Relaxed structures from a DFT study of a free-standing (111) film of 2 cation layers cut from polar orthorhombic (Pca21) ZrO2; polar axis c, with 4 H2O taken up on each face per 46 Å² cell

They can include metastable forms, forms that only their symmetry keeps from distorting, and reference structures, such as a clean host or a free molecule. Many lattices were held, and may come from another functional. Learned potentials proposed many of the starting structures, and made any amorphous part.

A film (16 H, 24 O and 8 Zr atoms), relaxed in r2SCAN+rVV10:
48
Lattice="7.1749 0 0 3.5716 6.3778 0 0 0 24.4" pbc="T T F"
H 3.447 5.027 6.99
H 4.666 2.3 7.521
H 7.952 3.209 7.604
H 2.351 3.261 7.584
O 3.545 4.319 7.632
O 5.565 2.006 7.739
H 5.935 4.941 7.705
O 1.564 2.657 7.779
H 6.024 2.897 7.817
H 0.701 0.482 8.021
H 8.612 5.892 8.011
O 6.649 4.397 8.057
O 1.075 0.115 8.831
O 8.824 5.883 8.949
O 3.648 2.568 9.436
Zr 3.513 4.745 9.738
Zr 1.869 1.75 9.966
O 7.016 2.487 10.001
Zr 5.291 1.447 10.081
Zr 7.186 4.619 10.095
O 3.387 0.245 10.584
O 9.037 3.83 10.647
O 5.209 4.439 10.732
O 6.526 0.006 11.084
O 1.683 1.541 11.962
O 4.678 2.018 11.957
O 7.266 4.632 12.31
Zr 3.47 0.399 12.782
Zr 8.799 3.332 12.971
Zr 5.377 3.743 12.958
O 3.318 4.403 12.958
Zr 7.038 0.275 13.092
O 5.338 5.817 13.443
O 6.918 2.353 13.468
O 5.149 0.046 13.83
O 2.777 1.869 14.212
H 3.476 2.323 14.728
H 8.546 5.154 14.869
O 4.896 3.46 15.001
O 8.595 4.168 15.038
H 1.338 0.605 15.311
H 4.358 4.196 15.321
O 0.395 0.388 15.41
H 7.918 3.817 15.661
H 7.182 1.186 15.841
H 5.975 3.044 15.933
O 6.805 2.776 16.486
H 6.572 2.885 17.41

A film (16 H, 24 O and 8 Zr atoms), relaxed in r2SCAN+rVV10:
48
Lattice="7.1749 0 0 3.5716 6.3778 0 0 0 24.5" pbc="T T F"
H 3.437 5.007 7.023
H 4.666 2.296 7.546
H 2.347 3.222 7.616
H 7.955 3.172 7.637
O 3.54 4.3 7.666
H 5.956 4.943 7.739
O 5.565 2.004 7.768
O 1.564 2.615 7.804
H 6.021 2.897 7.846
H 8.605 5.907 8.043
H 0.714 0.473 8.068
O 6.652 4.38 8.096
O 1.074 0.106 8.884
O 8.82 5.894 8.98
O 3.652 2.543 9.474
Zr 3.514 4.724 9.765
Zr 1.859 1.753 10.025
O 7.007 2.469 10.04
Zr 5.288 1.434 10.104
Zr 7.189 4.599 10.136
O 3.361 0.23 10.616
O 9.033 3.823 10.615
O 5.206 4.4 10.783
O 10.095 6.367 11.118
O 1.673 1.529 12.038
O 4.671 1.963 12.009
O 7.292 4.631 12.351
Zr 3.428 0.386 12.77
Zr 5.384 3.702 12.992
O 3.311 4.405 12.98
Zr 7.124 0.254 13.079
Zr 8.79 3.335 13.198
O 6.881 2.294 13.477
O 5.351 5.787 13.465
O 5.16 0.067 13.94
O 2.82 1.811 14.269
H 8.633 5.681 14.581
H 3.532 2.246 14.785
O 4.901 3.438 15.02
O 8.465 4.128 15.029
O 0.353 0.263 15.405
H 1.306 0.437 15.41
H 4.351 4.16 15.352
H 7.937 3.696 15.717
H 7.123 1.041 15.877
H 5.941 2.868 15.997
O 6.691 2.493 16.573
H 6.367 2.495 17.477

A film (16 H, 24 O and 8 Zr atoms), relaxed in r2SCAN+rVV10:
48
Lattice="7.1749 0 0 3.5716 6.3778 0 0 0 23.4" pbc="T T F"
H 3.777 5.029 6.99
H 6.3 2.058 7.332
H 4.82 2.567 7.444
H 2.351 3.328 7.476
O 5.405 1.793 7.579
H 7.953 3.494 7.641
O 3.795 4.258 7.567
O 8.694 2.846 7.73
H 5.789 4.317 7.686
O 6.642 4.66 7.992
H 8.599 5.917 7.957
H 5.331 6.086 8.239
O 1.054 0.111 8.78
O 8.853 5.809 8.88
O 3.645 2.543 9.357
Zr 3.527 4.717 9.68
O 6.991 2.466 9.846
Zr 1.847 1.748 9.862
Zr 5.276 1.401 10.007
Zr 7.196 4.586 10.035
O 3.384 0.229 10.473
O 9.045 3.802 10.606
O 5.214 4.387 10.673
O 10.105 6.366 11.014
O 1.673 1.483 11.868
O 4.655 1.977 11.882
O 7.274 4.66 12.228
Zr 3.415 0.395 12.642
Zr 8.8 3.328 12.949
Zr 5.38 3.712 12.905
Zr 7.145 0.264 13.005
O 3.328 4.417 12.953
O 6.923 2.312 13.24
O 5.362 5.787 13.407
O 5.15 0.086 13.797
O 2.78 1.857 14.099
H 8.577 5.666 14.391
H 3.506 2.285 14.61
O 8.373 4.14 14.843
O 5.017 3.178 14.879
H 5.586 2.45 15.164
O 7.399 0.585 15.291
H 7.579 3.863 15.311
H 1.142 0.867 15.414
H 3.677 6.087 15.816
H 4.067 4.12 15.989
H 2.558 4.43 15.996
O 3.401 4.709 16.41
